Relaxed surfaces of Sn2Si2O7 (P-1)

Miller indices refer to the conventional cell with roughly a = 6.7 Å, b = 6.8 Å, c = 12.9 Å, alpha = 81.0°, beta = 85.4°, gamma = 82.9°. A slab's termination, or an adsorbate's site, needn't be the most stable one. Unless it was free, the lattice is the bulk crystal's, which may come from another functional.

A (011) slab (56 O, 16 Si and 16 Sn atoms), relaxed in r2SCAN with the first 36 atoms held:
88
Lattice="6.6192 0 0 -0.3046 13.4056 0 0 0 25.816" pbc="T T F"
O 4.341 5.432 10.646
Sn 1.611 12.023 10.651
Si 4.949 12.21 10.787
O 6.494 2.211 10.944
Sn 3.79 1.927 11.228
O 1.946 3.851 11.406
O 0.677 8.687 11.358
Si 5.703 5.734 11.455
O 5.547 10.91 11.496
O 2.007 0.571 11.923
Sn 5.234 8.991 11.851
O 4.312 13.277 11.864
Si 0.58 3.216 11.975
O 3.235 9.146 12.009
O 6.18 4.431 12.323
O 2.327 6.661 12.394
O 5.458 7.004 12.449
Si 1.901 8.356 12.393
Si 1.435 0.748 13.423
O 4.497 2.1 13.367
O 1.009 2.443 13.422
O 3.775 4.673 13.493
Si 2.756 5.888 13.841
O -0.203 13.363 13.807
O 1.329 8.533 13.893
Sn 4.721 0.113 13.965
O 5.338 9.233 13.952
O 4.103 11.6 14.32
Si 4.252 3.37 14.361
O 1.39 5.254 14.41
O 2.659 0.417 14.458
Sn 6.166 7.177 14.588
O 3.461 6.894 14.872
Si 4.701 10.3 15.029
O 5.615 3.672 15.169
Sn 1.42 10.487 15.165
O 1.001 4.89 6.583
Sn 5.543 5.035 7.049
O 2.536 2.455 7.194
O 3.089 13.194 7.17
O 0.191 0.284 7.414
Si 1.674 3.829 7.616
O 5.353 11.229 7.559
O 4.918 7.06 7.842
Sn 3.375 11.35 7.884
Si 3.166 1.169 8.041
O 3.302 9.364 7.963
Si -0.119 12.226 8.035
O 0.246 3.326 8.31
O 1.29 11.453 8.354
O 2.616 4.564 8.684
Si 3.963 8.045 8.719
O 4.588 1.519 8.794
Sn 0.017 1.522 9.026
Sn 0.462 8.041 9.083
O 2.061 0.907 9.265
O 2.67 7.342 9.476
O 6.096 12.784 9.732
O 3.66 11.884 9.819
O 5.035 8.558 9.884
Sn 2.398 5.523 10.391
O 0.322 6.089 10.356
Sn 0.938 3.582 15.425
O 3.014 3.015 15.46
O 4.92 0.546 15.932
O 5.99 10.626 15.997
O 3.555 9.726 16.084
O 0.666 1.762 16.34
O 1.275 8.197 16.551
Sn 2.874 1.063 16.733
Sn 3.319 7.582 16.79
O 5.367 7.585 17.022
Si 5.992 1.059 17.097
O 0.72 4.54 17.132
O 3.09 5.778 17.506
O 1.741 11.057 17.462
Si 0.17 7.936 17.775
Si 3.15 10.284 17.781
Sn 6.275 11.159 17.932
O -0.271 13.145 17.853
O 5.037 2.045 17.974
Si 1.662 5.275 18.2
O 4.297 11.281 18.257
O 3.145 8.82 18.402
O 0.8 6.649 18.622
O -0.058 9.316 18.645
Sn 4.412 4.07 18.767
O 2.335 4.214 19.233

A (010) slab (56 O, 16 Si and 16 Sn atoms), relaxed in r2SCAN:
88
Lattice="6.6192 0 0 -1.1386 12.7529 0 0 0 27.5224" pbc="T T F"
O 3.998 3.771 7.304
Sn 1.994 10.345 7.615
O 0.418 8.722 7.823
O 4.237 10.486 7.767
Sn 5.847 3.871 8.263
O -0.072 11.881 8.537
Si 3.032 4.055 8.554
O 2.375 5.549 8.604
O 1.825 2.954 8.728
O 3.483 0.644 8.779
O 6.079 1.557 8.865
O 4.684 7.461 8.934
Si 5.174 11.01 8.924
Sn 1.52 1.026 9.034
Si -0.48 8.212 9.056
Sn 2.697 7.296 9.439
O 2.448 9.372 9.644
Si 4.848 0.732 9.653
O 4.188 3.939 9.766
O 5.727 9.703 9.903
O 4.352 12.007 9.93
O 0.603 7.308 9.954
O 1.77 11.574 11.008
O 1.484 1.056 11.131
O 4.55 1.375 11.131
Si 2.242 10.006 11.156
O -0.166 3.327 11.258
O 2.9 6.923 11.386
Sn 4.426 3.377 11.706
Si 1.061 2.581 11.979
O 2.414 3.421 11.951
O 1.053 9.259 11.994
O 3.617 9.864 11.991
Si 0.802 12.414 12.016
O 5.369 7.649 12.055
Sn 5.643 9.661 12.128
Sn 0.637 6.448 12.158
O -0.567 11.607 12.233
O 4.72 5.208 12.443
Si 4.102 6.676 12.46
Sn 5.318 0.443 13.193
O 2.694 0.018 13.377
O 0.564 1.941 13.374
O 4.506 2.502 13.615
O 3.476 7.089 13.908
O 0.799 7.65 14.149
O 5.288 9.574 14.145
Sn 2.664 9.148 14.33
Si 3.881 2.916 15.063
O 3.263 4.383 15.08
O 0.792 10.737 15.289
Sn 0.726 3.144 15.364
Sn 1.201 12.684 15.395
O 0.311 0.332 15.529
O 2.613 1.942 15.467
Si 0.303 7.011 15.543
Si -0.577 9.931 15.506
O 3.227 12.48 15.532
O 5.569 6.171 15.572
Sn 3.557 6.215 15.816
O 5.083 2.668 16.137
O 1.53 6.265 16.265
O 3.433 8.216 16.392
O -0.12 8.536 16.392
Si 4.602 12.338 16.366
O 5.074 10.771 16.514
O 0.76 2.283 17.568
O 2.492 10.337 17.592
O 1.117 12.641 17.62
O 3.795 5.652 17.756
O 5.535 0.22 17.879
Si 3.134 8.86 17.869
Sn 5.285 2.295 18.084
Si 1.843 1.379 18.467
Sn -0.157 8.565 18.488
O 3.299 2.13 18.588
Si 1.67 11.334 18.599
O 1.904 8.035 18.658
O 4.499 8.947 18.743
O -0.461 6.638 18.795
O 5.608 4.043 18.918
Si 4.951 5.536 18.968
O 0.296 10.464 18.985
Sn 2.136 5.72 19.259
O 0.945 0.869 19.699
O 2.607 11.858 19.755
Sn 4.85 12 19.907
O 3.984 5.821 20.219

A (110) slab (84 O, 24 Si and 24 Sn atoms), relaxed in r2SCAN with the first 57 atoms held:
132
Lattice="8.7988 0 0 0.7787 12.7799 0 0 0 29.1208" pbc="T T F"
Si 3.548 6.327 11.445
Sn 7.736 12.603 11.653
Sn 5.631 3.566 11.797
O 3.32 7.872 11.78
O 5.005 5.777 11.973
O 7.436 10.647 12.053
O 8.269 6.193 12.154
O 1.498 10.007 12.15
O 2.331 5.553 12.25
O 4.762 10.422 12.331
O 6.446 8.328 12.524
Sn 4.136 12.634 12.507
Sn 2.031 3.596 12.651
Si 6.219 9.873 12.859
O 1.521 1.719 13.04
O 5.764 0.27 13.231
O 9.421 12.477 13.168
Sn 6.486 6.51 13.297
Si 1.34 10.918 13.5
O 6.723 4.453 13.564
Sn 1.246 6.856 13.733
O 3.725 3.537 13.757
Si 0.385 1.08 13.985
O 0.605 4.323 13.994
O 2.823 11.354 13.968
O 7.954 2.135 14.084
Si 7.917 3.737 14.415
O 6.299 10.245 14.445
O 5.02 6.835 14.635
O 9.194 10.219 14.582
Si 5.518 0.538 14.802
O 7.915 6.809 14.773
O 5.481 2.14 15.133
Si 4.251 3.194 15.232
O 2.592 5.701 15.249
O 4.81 12.732 15.224
O 0.911 0.738 15.46
Sn 4.169 10.198 15.484
Si 4.075 6.136 15.717
O 7.49 12.602 15.653
Sn 7.727 10.545 15.92
O 7.671 4.004 15.987
O 4.793 4.578 16.05
O 3.115 2.556 16.177
Si 7.995 7.182 16.358
Sn 2.605 0.678 16.567
Sn 1.279 4.42 16.711
O 7.767 8.727 16.693
O 0.653 6.632 16.886
O 3.084 11.502 16.967
O 3.917 7.048 17.067
O 5.945 10.862 17.064
O 6.778 6.408 17.164
O 9.209 11.277 17.245
Sn 7.804 0.709 17.42
O 2.094 9.183 17.438
Sn 6.477 4.451 17.564
Sn 8.855 11.108 7.026
O 1.059 9.339 7.059
O 3.643 9.572 7.106
O 6.421 4.664 7.291
O 5.058 9.192 7.277
O 2.468 7.131 7.46
Si 2.348 8.768 7.799
O 5.95 1.064 7.973
Sn 6.413 2.944 8.153
O 5.193 11.713 8.241
O 1.573 11.969 8.207
O 2.376 3.748 8.473
Si 5.65 10.165 8.526
O 7.287 10.114 8.567
Sn 2.107 5.681 8.665
Sn 6.072 6.136 8.676
Si 4.822 0.325 8.932
O 8.219 2.782 8.856
O 3.526 1.337 8.983
O 4.902 3.511 9.32
Si 3.387 2.885 9.446
O 2.18 8.994 9.415
O 0.457 5.993 9.653
Si 1.7 12.324 9.745
O 3.62 5.982 9.865
O 5.007 9.548 9.861
O 1.006 1.156 10.142
Si 8.681 2.291 10.309
O 6.954 4.884 10.267
O 5.361 0.077 10.445
Sn 8.529 9.482 10.427
O 9.059 11.751 10.378
O 2.969 11.688 10.579
Si 8.424 5.259 10.834
O 3.064 3.08 11.017
Sn 3.325 9.684 10.952
O 0.362 3.731 11.13
O 7.513 1.717 11.255
Si 1.836 10.697 17.694
O 5.954 2.544 17.95
O 4.308 0.52 18.125
Sn 2.182 7.34 18.209
O 1.492 1.051 18.266
Si 5.802 11.771 18.392
O 8.184 4.296 18.64
O 2.504 5.306 18.585
O 7.316 12.1 18.861
Si 4.861 1.937 18.975
O 5.215 5.25 18.956
O 3.695 3.045 19.133
Sn 6.007 7.518 19.062
O 9.254 7.581 19.211
O 1.758 11.048 19.311
Si 3.732 4.665 19.46
O 4.982 11.021 19.576
Si 1.169 1.282 19.85
O 3.172 8.002 19.88
O 8.47 0.635 20.214
O 1.011 2.851 20.219
Si 8.631 4.026 20.185
O 5.397 1.398 20.37
Sn 8.565 11.4 20.376
Sn 3.318 11.286 20.529
Si 8.871 6.977 20.654
O 2.246 0.431 20.78
O 0.438 5.382 20.829
O 7.251 7.139 20.777
O 7.367 3.491 21.034
O 3.665 4.985 21.021
Si 2.669 8.239 21.416
Sn 6.909 1.678 21.71
O 1.106 7.792 21.675
O 2.819 9.895 21.756
O 3.677 7.523 22.449
Sn 4.764 5.845 22.475

A (110) slab (84 O, 24 Si and 24 Sn atoms), relaxed in r2SCAN with the first 58 atoms held:
132
Lattice="8.7988 0 0 0.7787 12.7799 0 0 0 29.2174" pbc="T T F"
Si 3.548 6.327 11.445
Sn 7.736 12.603 11.653
Sn 5.631 3.566 11.797
O 3.32 7.872 11.78
O 5.005 5.777 11.973
O 7.436 10.647 12.053
O 8.269 6.193 12.154
O 1.498 10.007 12.15
O 2.331 5.553 12.25
O 4.762 10.422 12.331
O 6.446 8.328 12.524
Sn 4.136 12.634 12.507
Sn 2.031 3.596 12.651
Si 6.219 9.873 12.859
O 1.521 1.719 13.04
O 5.764 0.27 13.231
O 9.421 12.477 13.168
Sn 6.486 6.51 13.297
Si 1.34 10.918 13.5
O 6.723 4.453 13.564
Sn 1.246 6.856 13.733
O 3.725 3.537 13.757
Si 0.385 1.08 13.985
O 0.605 4.323 13.994
O 2.823 11.354 13.968
O 7.954 2.135 14.084
Si 7.917 3.737 14.415
O 6.299 10.245 14.445
O 5.02 6.835 14.635
O 9.194 10.219 14.582
Si 5.518 0.538 14.802
O 7.915 6.809 14.773
O 5.481 2.14 15.133
Si 4.251 3.194 15.232
O 2.592 5.701 15.249
O 4.81 12.732 15.224
O 0.911 0.738 15.46
Sn 4.169 10.198 15.484
Si 4.075 6.136 15.717
O 7.49 12.602 15.653
Sn 7.727 10.545 15.92
O 7.671 4.004 15.987
O 4.793 4.578 16.05
O 3.115 2.556 16.177
Si 7.995 7.182 16.358
Sn 2.605 0.678 16.567
Sn 1.279 4.42 16.711
O 7.767 8.727 16.693
O 0.653 6.632 16.886
O 3.084 11.502 16.967
O 3.917 7.048 17.067
O 5.945 10.862 17.064
O 6.778 6.408 17.164
O 9.209 11.277 17.245
Sn 7.804 0.709 17.42
O 2.094 9.183 17.438
Sn 6.477 4.451 17.564
Si 1.866 10.727 17.772
O 3.652 5.581 7.21
O 0.644 9.839 7.454
O 1.727 7.506 7.635
O 3.536 9.584 7.561
Sn 6.435 2.583 7.673
O 6.536 10.174 7.818
Si 1.995 9.043 7.982
Sn 8.239 11.297 8.076
O 1.205 12.36 8.118
O 6.203 0.279 8.192
Si 4.919 10.189 8.3
Sn 2.101 5.703 8.416
Sn 5.266 5.764 8.377
O 4.627 11.788 8.37
O 2.2 3.671 8.677
O 8.042 2.722 8.853
O 3.818 1.45 8.981
O 4.942 3.653 9.03
Si 4.759 0.141 9.057
Si 3.455 2.999 9.422
O 1.902 9.225 9.639
O 0.522 5.911 9.675
O 4.907 9.469 9.747
Si 1.628 12.42 9.686
O 3.548 6.061 9.848
O 0.979 1.187 10.178
O 8.923 11.683 10.193
Si 8.627 2.338 10.281
O 6.94 4.721 10.48
O 2.838 11.68 10.495
O 6.013 12.598 10.57
Si 8.408 5.221 10.81
Sn 8.775 9.132 10.856
O 3.217 3.107 11.042
Sn 3.362 9.69 10.972
O 7.499 1.663 11.243
O 0.393 3.683 11.158
O 5.935 2.612 17.974
O 4.243 0.592 18.059
O 1.419 1.168 18.175
Sn 2.053 7.365 18.245
Sn 5.438 7.922 18.362
Si 5.806 11.834 18.407
O 8.201 4.456 18.647
O 2.576 5.375 18.722
O 7.274 12.334 18.737
Si 4.808 1.937 18.936
O 3.657 3.088 19.04
O 5.291 5.371 19.025
O 1.866 10.993 19.37
Si 3.786 4.635 19.532
O 0.508 7.586 19.471
O 4.892 11.144 19.542
O 3.513 7.83 19.579
Si 1.18 1.275 19.796
O 8.493 0.622 20.188
O 0.818 2.824 20.236
Si 8.676 4.134 20.161
O 5.392 1.552 20.365
O 2.436 0.604 20.541
O 0.788 5.267 20.847
Sn 8.948 11.29 20.84
Sn 3.314 11.351 20.802
Si 0.496 6.865 20.917
O 7.232 3.996 21.026
O 4.209 4.695 21.099
Sn 5.975 5.757 21.142
Si 3.419 8.012 21.236
O 7.678 6.881 21.399
Sn 7 1.691 21.544
O 3.687 9.548 21.583
O 1.879 7.47 21.657
O 4.771 7.215 21.764
O 1.763 11.473 22.007

A (010) slab (84 O, 24 Si and 24 Sn atoms), relaxed in r2SCAN with the first 52 atoms held:
132
Lattice="6.6192 0 0 -1.1386 12.7529 0 0 0 34.0677" pbc="T T F"
Sn 5.332 0.417 13.236
O 2.627 0.031 13.346
O 0.495 1.94 13.292
O 4.504 2.522 13.685
O 3.478 7.07 13.837
O 0.868 7.652 14.23
O 5.355 9.561 14.177
Sn 2.651 9.174 14.286
Si 3.867 2.927 15.145
O 3.269 4.407 15.162
Sn 1.188 12.713 15.347
Sn 0.586 3.024 15.356
O 0.807 10.766 15.381
O 0.299 0.42 15.545
O 2.569 1.961 15.479
O 3.202 12.518 15.49
O 5.582 6.197 15.576
Si 0.296 7.074 15.626
Si -0.559 9.935 15.567
Sn 3.582 6.255 15.789
O 5.04 2.653 16.246
O 3.359 8.282 16.237
Si 4.565 12.386 16.343
O 1.52 6.28 16.367
O -0.13 8.554 16.452
O 5.042 10.826 16.464
O 2.636 10.465 17.604
O 1.189 12.737 17.615
O 0.677 2.258 17.7
Si 3.113 8.905 17.725
O 5.458 0.256 17.831
O 3.777 5.885 17.822
Sn 5.234 2.283 18.279
Si 1.901 1.464 18.442
O 3.235 2.341 18.492
O 1.899 8.118 18.523
Si 1.618 11.356 18.501
O -0.372 6.577 18.589
O 4.476 8.773 18.578
Sn 1.611 5.514 18.711
Sn -0.13 8.578 18.721
O 0.252 10.524 18.687
O 5.547 4.13 18.906
Si 4.949 5.611 18.922
O 1.329 0.886 19.837
Sn 5.027 12.116 19.781
O 2.323 11.73 19.891
O 5.338 1.468 20.231
O 4.312 6.016 20.382
O -0.43 8.507 20.722
O 1.702 6.598 20.775
Sn 3.485 8.12 20.832
O 4.055 3.748 7.314
Sn 2.016 10.323 7.601
O 0.459 8.682 7.814
O 4.254 10.457 7.761
Sn 5.877 3.883 8.33
Si 3.055 4.029 8.535
O -0.06 11.859 8.52
O 2.394 5.523 8.563
O 1.836 2.931 8.674
O 3.498 0.63 8.794
O 6.092 1.542 8.869
O 4.708 7.441 8.911
Si 5.19 10.985 8.918
Sn 1.53 1.008 8.995
Si -0.454 8.188 9.045
Sn 2.713 7.272 9.394
O 2.459 9.349 9.625
Si 4.867 0.715 9.662
O 4.168 3.91 9.784
O 0.626 7.278 9.947
O -0.863 9.679 9.89
O 4.363 11.984 9.919
O 1.776 11.542 11.005
O 1.484 1.04 11.088
Si 2.263 9.977 11.138
O 4.578 1.35 11.152
O -0.159 3.336 11.194
O 2.946 6.883 11.33
Sn 4.434 3.346 11.727
Si 1.054 2.571 11.922
O 2.418 3.389 11.954
O 5.409 7.628 12.05
O 1.078 9.219 11.985
O 3.647 9.836 11.954
Si 0.784 12.396 11.972
Sn 5.662 9.635 12.146
Sn 0.696 6.464 12.167
O -0.58 11.586 12.195
O 4.755 5.181 12.434
Si 4.136 6.647 12.416
O 4.061 3.357 21.634
Si 4.68 1.891 21.652
Sn 1.502 2.074 21.9
O 1.639 9.704 21.872
Sn 2.016 11.655 21.922
O 3.407 0.91 22.018
O -0.221 5.149 22.114
Si 1.144 5.967 22.146
Si 0.275 8.894 22.096
O 4.031 11.454 22.113
O -0.019 12.072 22.083
Sn 4.382 5.191 22.341
O 5.87 1.655 22.738
O 2.356 5.201 22.874
O 4.238 7.187 22.916
Si 5.415 11.313 22.929
O 0.714 7.498 22.979
O -0.717 9.749 23.063
O 1.572 1.26 24.121
O 3.315 9.306 24.149
O 1.922 11.611 24.178
O 4.649 4.628 24.284
Si 3.95 7.822 24.406
O 5.219 11.942 24.443
Sn 6.103 1.266 24.674
Si 2.651 0.349 25.022
Sn 0.668 7.53 25.072
Si 2.488 10.306 25.15
O 4.109 1.096 25.156
O 2.725 6.996 25.198
O 5.319 7.908 25.274
O 0.362 5.606 25.394
O -0.197 3.014 25.504
Si 5.762 4.509 25.532
O 1.119 9.432 25.548
Sn 2.94 4.654 25.737
O 3.424 10.834 26.307
O 0.6 12.609 26.254
Sn -0.958 10.968 26.467
O 4.762 4.79 26.754

A (011) slab (84 O, 24 Si and 24 Sn atoms), relaxed in r2SCAN with the first 58 atoms held:
132
Lattice="6.6192 0 0 -0.3046 13.4056 0 0 0 32.0426" pbc="T T F"
O 2.007 0.571 11.923
Si 0.58 3.216 11.975
O 3.235 9.146 12.009
O 6.18 4.431 12.323
O 2.327 6.661 12.394
O 5.458 7.004 12.449
Si 1.901 8.356 12.393
Si 1.435 0.748 13.423
O 4.497 2.1 13.367
O 1.009 2.443 13.422
O 3.775 4.673 13.493
Si 2.756 5.888 13.841
O -0.203 13.363 13.807
O 1.329 8.533 13.893
Sn 4.721 0.113 13.965
O 5.338 9.233 13.952
O 4.103 11.6 14.32
Si 4.252 3.37 14.361
O 1.39 5.254 14.41
O 2.659 0.417 14.458
Sn 6.166 7.177 14.588
O 3.461 6.894 14.872
Si 4.701 10.3 15.029
O 5.615 3.672 15.169
Sn 1.42 10.487 15.165
O 3.037 3.073 15.442
Sn 1.009 3.572 15.39
O 3.403 9.619 15.791
O 4.915 0.782 15.92
O 5.874 10.598 16.123
O 0.767 1.761 16.252
O 1.133 8.307 16.601
Sn 3.161 7.809 16.653
Sn 2.75 0.893 16.877
O 5.175 7.708 16.873
Si 6.088 1.081 17.014
O 0.709 4.487 17.171
Sn 4.624 4.203 17.455
O 2.78 6.127 17.633
O 1.511 10.964 17.585
Si -0.082 8.01 17.682
O -0.238 13.186 17.723
O 5.451 2.147 18.091
O 2.841 2.847 18.149
Sn 6.068 11.267 18.077
Si 1.414 5.492 18.201
O 4.069 11.422 18.235
O 0.395 6.707 18.549
O 3.161 8.937 18.621
Si 2.735 10.632 18.619
O 6.292 9.28 18.676
Si 2.269 3.024 19.65
O 5.331 4.376 19.593
O 1.843 4.719 19.648
O 4.609 6.949 19.72
O 0.935 2.234 20.034
Si 3.59 8.164 20.068
O 2.163 10.809 20.12
O 1.033 4.921 6.618
O 2.556 2.463 7.13
Sn 5.575 5.051 7.058
O 3.025 13.165 7.309
O 0.219 0.176 7.575
Si 1.684 3.811 7.614
O 5.281 11.196 7.831
O 4.941 7.082 7.863
O 3.26 9.35 8.014
Si 3.151 1.21 8.057
Sn 3.284 11.342 8.088
O 0.244 3.3 8.279
Si -0.152 12.158 8.3
O 1.25 11.382 8.633
O 2.634 4.493 8.718
Si 3.982 8.057 8.742
O 4.583 1.562 8.807
Sn 0.023 1.514 9.068
Sn 0.488 8.092 9.09
O 2.083 1.137 9.321
O 2.706 7.327 9.505
O 5.052 8.578 9.909
O 6.043 12.76 9.908
O 3.537 11.799 10.045
Sn 2.45 5.522 10.384
O 0.371 6.09 10.352
O 4.421 5.364 10.609
Si 4.864 12.159 10.933
O 6.473 2.174 10.973
Sn 3.709 2.063 11.08
Sn 1.586 11.93 11.159
O 0.691 8.713 11.343
O 1.949 3.852 11.409
Si 5.745 5.728 11.409
O 5.566 10.921 11.636
Sn 5.224 8.981 11.888
O 4.324 13.293 11.925
O 6.161 11.493 20.117
Sn 5.565 2.399 20.154
O 5.223 0.459 20.406
Si 5.044 5.652 20.634
O 2.221 7.529 20.634
O 3.479 2.667 20.699
Sn 2.279 12.856 20.883
Sn 0.461 9.317 20.963
O 4.316 9.207 21.07
Si 5.621 12.627 21.11
O 6.368 6.016 21.434
O 3.799 5.29 21.69
Sn 1.72 5.858 21.659
O 0.328 12.987 21.998
O 5.738 2.802 22.134
O 4.442 12.026 22.135
O 1.464 4.053 22.538
O 2.087 10.243 22.721
Sn 3.682 3.288 22.952
Sn 4.147 9.867 22.975
O 6.206 9.819 23.235
Si 0.188 3.323 23.3
O 1.536 6.887 23.324
O 2.615 13.404 23.409
Si 4.017 12.627 23.743
O 3.926 8.08 23.764
Sn 0.886 0.038 23.955
O 0.91 2.03 24.028
Si 1.019 10.171 23.986
O 5.508 0.184 24.212
O 5.848 4.298 24.18
Si 2.486 7.569 24.428
O 3.951 11.204 24.468
O 0.84 11.621 24.734
O 1.614 8.917 24.912
Sn 5.215 6.329 24.984
O 3.137 6.459 25.424
